Relaxed structures from a DFT study of O on C's site at the Si core of the 30° Shockley partial in SiC (F-43m)

They can include metastable forms and reference structures, such as a clean host or a free molecule. Learned potentials proposed many of the starting structures, and made any amorphous part.

The defect in the dipole's cell (C287OSi288), relaxed in r2SCAN:
576
Lattice="16.4965 -15.1155 0.7512 15.6266 15.1155 -0.6638 0 0 12.3218" pbc="T T T"
C 9.611 7.219 -0.273
Si 20.339 5.349 -0.163
C 20.322 7.227 -0.17
Si 11.402 7.856 -0.199
Si 22.09 7.864 -0.224
C 11.415 9.758 -0.193
C 16.857 2.197 -0.055
Si 13.274 2.825 -0.092
Si 18.619 2.831 -0.078
C 13.225 4.708 -0.144
C 18.574 4.714 -0.123
Si 15.003 5.338 -0.123
C 14.986 7.225 -0.136
Si 16.765 7.85 -0.129
C 16.771 9.737 -0.106
Si 13.209 10.372 -0.12
Si 18.546 10.361 -0.123
C 18.567 12.247 -0.072
C 13.258 12.273 -0.053
Si 11.669 0.301 0.041
Si 16.94 0.311 0.031
Si 15.06 12.895 -0.025
C 9.975 -0.362 0.116
Si 9.988 -2.249 0.23
Si 20.638 -2.194 0.175
C 22.512 -5.336 0.314
C 24.322 -2.767 0.321
Si 8.251 -4.811 0.368
Si 24.31 -4.705 0.389
C 8.273 -2.992 0.362
C 6.462 -5.389 0.455
Si 4.704 -2.234 0.548
Si 26.145 -2.166 0.624
C 4.733 -0.338 0.659
Si 3.046 0.319 0.745
C 31.673 -0.319 0.84
C 26.288 -0.26 0.919
Si 29.928 0.33 0.903
C 3.235 2.211 0.915
Si 5.059 2.821 0.975
C 5.098 4.713 1.057
Si 26.519 2.928 1.162
C 26.544 4.787 1.181
Si 6.906 5.319 1.188
Si 8.71 7.87 1.235
C 7.367 -0.501 1.261
C 8.786 2.144 1.317
C 24.752 2.365 1.268
C 10.526 4.697 1.328
Si 22.993 5.395 1.295
C 22.983 7.26 1.299
Si 10.567 2.808 1.384
Si 21.271 2.848 1.407
C 15.905 4.71 1.425
C 21.237 4.73 1.369
Si 12.313 5.335 1.377
Si 17.677 5.34 1.417
C 12.303 7.226 1.357
C 17.658 7.224 1.406
Si 14.088 7.854 1.4
Si 19.431 7.852 1.38
C 14.102 9.747 1.422
C 19.43 9.732 1.4
Si 15.887 10.369 1.442
C 23.095 -0.308 1.502
C 14.184 2.193 1.472
C 19.52 2.205 1.467
Si 15.953 2.826 1.473
C 15.929 12.262 1.504
Si 17.716 12.894 1.495
C 12.528 -0.325 1.619
C 17.852 -0.318 1.583
Si 9.001 0.27 1.571
Si 14.283 0.31 1.582
Si 19.607 0.32 1.552
Si 24.721 0.548 1.601
C 14.403 -12.892 1.699
Si 16.19 -12.265 1.676
C 16.232 -10.377 1.734
Si 18.021 -9.751 1.744
Si 16.222 -4.716 1.738
C 16.175 -2.832 1.687
Si 12.611 -2.207 1.706
Si 17.946 -2.203 1.682
Si 12.693 -9.721 1.787
C 18.032 -7.862 1.765
C 12.691 -7.846 1.801
Si 14.467 -7.223 1.768
Si 19.822 -7.238 1.799
C 14.447 -5.342 1.753
C 19.809 -5.347 1.78
Si 10.887 -4.729 1.818
Si 21.596 -4.715 1.824
C 10.855 -2.85 1.781
C 21.56 -2.823 1.759
Si 7.357 -2.301 1.842
Si 23.337 -2.165 1.78
C 23.415 -7.887 1.915
Si 9.134 -7.239 1.902
C 9.124 -5.374 1.912
C 25.22 -5.332 1.962
Si 5.574 -4.762 2.01
C 5.588 -2.891 2.038
Si 27.023 -4.724 2.092
Si 5.795 0.275 2.115
C 27.06 -2.82 2.162
Si 28.876 -2.216 2.249
C 2.184 -0.326 2.276
Si 0.439 0.317 2.328
C 29.022 -0.314 2.413
Si 27.294 0.338 2.513
C 5.987 2.153 2.505
C 27.377 2.236 2.656
Si 25.658 5.4 2.743
Si 7.817 2.745 2.78
Si 23.887 2.958 2.839
C 7.813 4.662 2.765
C 23.877 4.808 2.824
Si 9.608 5.318 2.839
C 9.608 7.225 2.804
C 22.166 2.227 2.948
C 13.221 4.703 2.934
Si 20.342 5.351 2.917
C 14.987 7.224 2.943
C 20.324 7.231 2.91
Si 11.404 7.854 2.883
Si 22.093 7.871 2.856
C 11.418 9.753 2.898
C 11.485 2.181 2.966
C 16.86 2.197 3.025
Si 13.268 2.818 2.989
Si 18.621 2.831 3.002
C 18.576 4.715 2.957
Si 15.002 5.336 2.956
Si 16.766 7.852 2.95
C 16.775 9.741 2.973
Si 13.212 10.368 2.965
Si 18.555 10.367 2.957
C 13.255 12.267 3.036
C 18.598 12.259 3.006
C 15.196 -0.32 3.128
C 20.49 -0.311 3.121
Si 11.587 0.302 3.133
Si 16.95 0.312 3.11
Si 22.224 0.332 3.05
Si 15.053 12.896 3.06
C 17.058 -12.902 3.204
Si 18.857 -12.273 3.214
C 13.512 -2.838 3.245
C 18.856 -2.832 3.247
Si 15.274 -2.205 3.215
C 9.792 -0.343 3.216
Si 13.531 -12.255 3.26
C 13.567 -10.368 3.308
C 18.905 -10.383 3.284
Si 20.704 -9.762 3.338
Si 15.349 -9.743 3.284
C 15.355 -7.857 3.303
Si 17.138 -7.232 3.302
C 11.786 -5.352 3.343
C 17.12 -5.345 3.287
Si 13.553 -4.719 3.295
Si 18.902 -4.72 3.303
Si 9.944 -2.217 3.315
Si 20.633 -2.198 3.261
C 10.031 -7.856 3.416
C 20.721 -7.866 3.353
Si 11.802 -7.227 3.354
Si 22.518 -7.241 3.428
C 22.521 -5.331 3.393
C 24.33 -2.75 3.401
C 6.455 -5.372 3.536
Si 8.216 -4.731 3.455
Si 24.322 -4.683 3.463
C 8.179 -2.815 3.454
Si 4.765 -2.242 3.624
Si 26.176 -2.196 3.713
C 4.942 -0.349 3.715
Si 3.142 0.303 3.808
C 31.65 -0.321 3.93
Si 29.906 0.321 3.989
Si 24.773 0.531 3.963
C 3.258 2.197 3.989
Si 5.072 2.809 4.048
C 26.416 -0.317 4.051
C 5.103 4.707 4.13
Si 26.535 2.91 4.232
C 26.551 4.777 4.259
Si 6.907 5.316 4.264
Si 8.708 7.868 4.319
C 8.75 2.124 4.416
C 24.782 2.345 4.353
C 10.518 4.687 4.408
Si 22.991 5.395 4.382
C 12.304 7.213 4.433
C 22.982 7.26 4.381
C 14.186 2.193 4.549
C 19.516 2.205 4.549
Si 10.553 2.794 4.47
Si 21.268 2.849 4.49
C 15.905 4.71 4.505
C 21.235 4.731 4.45
Si 12.311 5.325 4.457
Si 17.677 5.339 4.497
C 17.657 7.223 4.487
Si 14.088 7.848 4.478
Si 19.429 7.85 4.461
C 14.103 9.74 4.503
C 19.427 9.729 4.483
Si 15.888 10.367 4.523
C 23.202 -0.271 4.605
Si 14.287 0.309 4.644
Si 19.595 0.319 4.645
Si 15.954 2.825 4.552
C 15.933 12.26 4.579
Si 17.719 12.894 4.567
C 12.535 -0.328 4.667
C 17.844 -0.318 4.671
C 14.392 -12.898 4.78
Si 16.181 -12.267 4.756
C 16.228 -10.378 4.814
Si 18.017 -9.75 4.824
C 18.031 -7.86 4.845
Si 14.466 -7.226 4.849
C 14.446 -5.344 4.836
Si 16.22 -4.718 4.82
C 10.856 -2.855 4.837
C 16.172 -2.833 4.77
C 21.575 -2.811 4.837
Si 12.611 -2.211 4.774
Si 17.941 -2.204 4.765
Si 8.928 0.262 4.823
Si 12.694 -9.727 4.866
C 12.691 -7.85 4.883
Si 19.822 -7.236 4.88
C 19.813 -5.343 4.858
Si 10.888 -4.733 4.885
Si 21.603 -4.708 4.906
Si 23.364 -2.146 4.867
C 23.415 -7.89 4.994
Si 9.134 -7.243 4.963
C 9.124 -5.379 4.958
C 25.217 -5.333 5.037
Si 5.57 -4.767 5.103
Si 7.335 -2.295 5.104
Si 27.023 -4.74 5.188
C 5.575 -2.901 5.151
C 27.06 -2.838 5.257
Si 28.874 -2.217 5.345
C 2.194 -0.324 5.324
Si 0.443 0.315 5.386
Si 5.718 0.291 5.368
C 29.006 -0.316 5.522
Si 27.261 0.338 5.606
C 5.954 2.175 5.604
C 7.338 -0.489 5.682
C 27.377 2.232 5.742
C 7.806 4.667 5.846
Si 25.655 5.395 5.818
Si 7.797 2.758 5.87
Si 23.896 2.905 5.907
C 23.883 4.777 5.901
Si 9.606 5.316 5.919
C 9.608 7.216 5.882
Si 22.089 7.863 5.937
C 11.501 2.183 6.044
C 22.163 2.228 6.024
C 13.224 4.706 6.015
C 18.574 4.714 6.039
Si 15.002 5.337 6.037
Si 20.339 5.349 5.998
C 14.985 7.223 6.025
C 20.321 7.226 5.991
Si 11.405 7.839 5.961
Si 16.763 7.85 6.031
C 11.422 9.724 5.978
Si 13.211 10.36 6.048
Si 18.545 10.361 6.038
Si 22.268 0.348 6.114
C 16.857 2.197 6.107
Si 13.274 2.824 6.068
Si 18.619 2.83 6.084
C 16.77 9.737 6.054
C 18.566 12.247 6.089
C 13.271 12.259 6.115
Si 15.065 12.89 6.139
C 15.18 -0.32 6.212
C 20.516 -0.307 6.189
Si 11.669 0.3 6.202
Si 16.941 0.311 6.194
C 17.059 -12.905 6.279
Si 13.528 -12.261 6.342
Si 18.859 -12.276 6.289
C 13.502 -2.834 6.327
C 18.856 -2.831 6.324
Si 15.268 -2.204 6.297
Si 20.631 -2.197 6.334
C 9.974 -0.363 6.276
C 13.567 -10.373 6.39
C 18.904 -10.386 6.359
Si 20.704 -9.769 6.415
Si 15.348 -9.746 6.365
C 15.355 -7.859 6.384
C 20.72 -7.871 6.433
Si 11.798 -7.225 6.433
Si 17.137 -7.233 6.383
C 11.776 -5.347 6.424
C 17.121 -5.346 6.367
Si 13.548 -4.717 6.375
Si 18.904 -4.72 6.382
Si 9.988 -2.25 6.391
C 10.023 -7.849 6.495
Si 22.518 -7.245 6.509
C 22.515 -5.336 6.472
Si 8.251 -4.812 6.529
Si 24.312 -4.7 6.542
C 8.272 -2.993 6.523
C 24.321 -2.76 6.489
C 6.462 -5.39 6.616
Si 4.703 -2.234 6.709
Si 26.159 -2.191 6.789
C 4.732 -0.338 6.82
Si 3.045 0.318 6.906
C 31.671 -0.324 7.013
C 26.327 -0.295 7.149
Si 29.921 0.318 7.062
C 3.233 2.208 7.076
Si 5.057 2.819 7.135
C 5.095 4.708 7.218
Si 26.521 2.905 7.301
C 26.546 4.771 7.337
C 7.366 -0.501 7.421
C 24.757 2.335 7.437
Si 6.902 5.314 7.35
Si 8.702 7.858 7.391
C 8.784 2.142 7.477
Si 10.566 2.808 7.544
C 10.525 4.696 7.487
C 21.238 4.73 7.531
Si 12.312 5.33 7.537
Si 22.994 5.392 7.453
C 12.303 7.216 7.518
C 22.984 7.258 7.461
Si 19.43 7.851 7.541
C 14.183 2.194 7.633
C 19.521 2.204 7.63
Si 15.952 2.826 7.634
Si 21.272 2.849 7.567
C 15.904 4.71 7.587
Si 17.676 5.34 7.578
C 17.657 7.223 7.567
Si 14.086 7.85 7.563
C 14.105 9.741 7.586
C 19.429 9.731 7.56
Si 15.887 10.367 7.604
C 17.855 -0.318 7.748
C 23.115 -0.299 7.673
Si 9 0.269 7.732
Si 14.282 0.31 7.744
Si 19.611 0.319 7.716
C 15.93 12.26 7.669
Si 17.717 12.893 7.658
Si 16.186 -12.27 7.836
C 16.175 -2.833 7.848
Si 17.946 -2.204 7.844
C 12.527 -0.325 7.78
Si 24.76 0.513 7.776
C 14.397 -12.902 7.861
C 16.228 -10.381 7.895
Si 18.018 -9.755 7.904
Si 12.692 -9.729 7.943
C 18.029 -7.865 7.925
Si 14.466 -7.227 7.927
C 19.807 -5.35 7.938
C 14.446 -5.345 7.914
Si 16.221 -4.718 7.899
C 10.855 -2.85 7.942
C 21.548 -2.83 7.911
Si 12.61 -2.208 7.867
Si 23.316 -2.171 7.936
C 12.69 -7.852 7.961
Si 19.818 -7.241 7.961
Si 10.887 -4.73 7.978
Si 21.597 -4.724 7.986
Si 7.357 -2.301 8.003
C 23.41 -7.898 8.077
Si 9.134 -7.241 8.061
C 9.124 -5.376 8.072
C 25.208 -5.36 8.099
Si 5.573 -4.762 8.171
C 5.587 -2.891 8.199
Si 27.013 -4.758 8.276
C 27.109 -2.866 8.25
Si 5.795 0.274 8.276
Si 28.877 -2.231 8.408
C 2.185 -0.327 8.44
Si 0.44 0.316 8.491
C 29.004 -0.323 8.608
Si 27.32 0.369 8.642
C 5.987 2.151 8.666
C 27.378 2.235 8.82
Si 7.817 2.743 8.941
C 7.812 4.657 8.926
Si 25.662 5.398 8.897
Si 23.888 2.96 8.993
C 23.881 4.805 8.985
Si 9.607 5.316 9
C 9.605 7.222 8.968
Si 11.408 7.844 9.049
Si 22.092 7.871 9.016
C 11.484 2.182 9.127
C 22.17 2.228 9.112
C 13.22 4.704 9.098
C 18.576 4.716 9.118
Si 15.001 5.336 9.119
Si 20.341 5.352 9.077
C 14.986 7.223 9.106
C 20.323 7.232 9.071
Si 16.766 7.851 9.112
C 11.437 9.73 9.064
C 16.775 9.741 9.135
Si 13.214 10.359 9.129
Si 18.555 10.366 9.118
Si 22.235 0.336 9.21
C 16.859 2.198 9.186
Si 13.267 2.819 9.151
Si 18.62 2.832 9.163
C 13.25 12.266 9.2
C 18.598 12.258 9.168
Si 15.051 12.895 9.222
C 15.196 -0.32 9.289
C 20.506 -0.313 9.29
Si 11.586 0.303 9.294
Si 16.95 0.313 9.272
C 17.057 -12.904 9.365
Si 13.539 -12.251 9.42
Si 18.856 -12.276 9.375
C 18.902 -10.387 9.445
Si 15.35 -9.743 9.444
C 17.12 -5.345 9.448
C 13.513 -2.838 9.406
C 18.858 -2.832 9.408
Si 15.275 -2.204 9.377
Si 20.636 -2.204 9.421
C 9.791 -0.343 9.377
C 13.566 -10.368 9.469
Si 20.7 -9.767 9.499
C 15.354 -7.857 9.464
C 20.714 -7.875 9.514
Si 11.803 -7.227 9.513
Si 17.138 -7.232 9.463
C 11.786 -5.353 9.503
Si 13.554 -4.719 9.455
Si 18.904 -4.722 9.463
C 24.244 -2.787 9.531
Si 9.944 -2.217 9.475
C 10.032 -7.859 9.574
Si 22.51 -7.254 9.588
C 22.513 -5.352 9.551
Si 8.216 -4.731 9.615
Si 24.338 -4.715 9.624
C 8.178 -2.815 9.614
C 6.454 -5.372 9.696
Si 26.111 -2.809 9.792
Si 4.765 -2.243 9.785
C 4.944 -0.35 9.876
Si 3.144 0.303 9.969
C 31.649 -0.32 10.094
Si 24.799 0.556 10.137
C 3.258 2.196 10.15
Si 29.915 0.337 10.155
Si 5.072 2.808 10.209
O 26.493 0.009 10.317
C 5.1 4.702 10.292
Si 26.541 2.934 10.396
C 26.553 4.788 10.419
Si 6.903 5.312 10.424
C 24.79 2.348 10.52
Si 22.99 5.399 10.541
C 22.982 7.262 10.539
Si 8.699 7.854 10.49
C 8.751 2.124 10.578
Si 10.553 2.795 10.631
C 10.518 4.688 10.57
C 21.236 4.732 10.61
Si 12.309 5.328 10.622
C 12.302 7.217 10.603
C 17.657 7.223 10.648
Si 14.087 7.851 10.641
Si 19.429 7.85 10.622
C 19.427 9.729 10.644
C 14.185 2.194 10.711
C 19.517 2.205 10.709
Si 15.954 2.826 10.713
Si 21.267 2.851 10.653
C 15.905 4.71 10.667
Si 17.676 5.34 10.658
C 14.107 9.743 10.667
Si 15.889 10.368 10.685
C 15.932 12.261 10.74
Si 17.719 12.895 10.728
C 12.534 -0.327 10.828
C 17.845 -0.318 10.83
C 23.259 -0.272 10.782
Si 14.286 0.31 10.805
Si 19.596 0.32 10.807
C 14.395 -12.886 10.943
Si 16.187 -12.262 10.917
C 16.174 -2.832 10.931
Si 12.611 -2.21 10.934
Si 17.944 -2.203 10.926
C 16.229 -10.374 10.975
Si 12.699 -9.718 11.027
Si 18.019 -9.748 10.985
C 18.031 -7.859 11.007
C 12.693 -7.845 11.044
Si 14.468 -7.223 11.01
Si 19.822 -7.236 11.039
C 14.447 -5.342 10.997
C 19.814 -5.342 11.02
Si 10.888 -4.732 11.045
Si 16.222 -4.716 10.981
C 10.856 -2.855 10.997
C 21.576 -2.81 10.998
Si 23.365 -2.159 11.026
Si 8.929 0.263 10.984
Si 9.134 -7.242 11.122
C 9.125 -5.378 11.117
Si 21.608 -4.714 11.061
C 23.408 -7.901 11.153
C 25.192 -5.369 11.224
Si 5.571 -4.767 11.263
Si 26.985 -4.723 11.302
C 5.575 -2.9 11.312
Si 7.335 -2.295 11.265
C 27.055 -2.781 11.425
Si 28.861 -2.198 11.497
C 2.198 -0.323 11.483
Si 0.45 0.318 11.545
Si 5.719 0.291 11.529
C 28.98 -0.29 11.664
C 7.339 -0.489 11.844
Si 27.297 0.438 11.845
C 5.955 2.176 11.765
C 27.389 2.286 11.918
Si 7.798 2.759 12.032
C 7.808 4.669 12.008
Si 25.654 5.404 11.983
Si 23.891 2.921 12.071
C 23.881 4.787 12.058
Si 9.609 5.318 12.083
C 11.501 2.184 12.206
C 22.165 2.228 12.183
C 20.518 -0.305 12.343
Si 22.273 0.346 12.279
C 17.062 -12.901 12.439
Si 18.862 -12.274 12.449
C 15.179 -0.319 12.371
Si 13.546 -12.233 12.509
C 18.906 -10.384 12.52
Si 15.354 -9.736 12.527
C 15.358 -7.853 12.545
Si 17.14 -7.229 12.544
C 17.124 -5.343 12.529
Si 13.549 -4.715 12.536
Si 18.907 -4.718 12.542
C 13.503 -2.833 12.487
C 18.861 -2.829 12.486
Si 15.268 -2.203 12.457
C 13.573 -10.356 12.552
Si 20.705 -9.768 12.575
C 20.72 -7.87 12.593
Si 11.799 -7.221 12.595
C 11.777 -5.345 12.585
C 10.023 -7.843 12.656
Si 22.519 -7.245 12.666
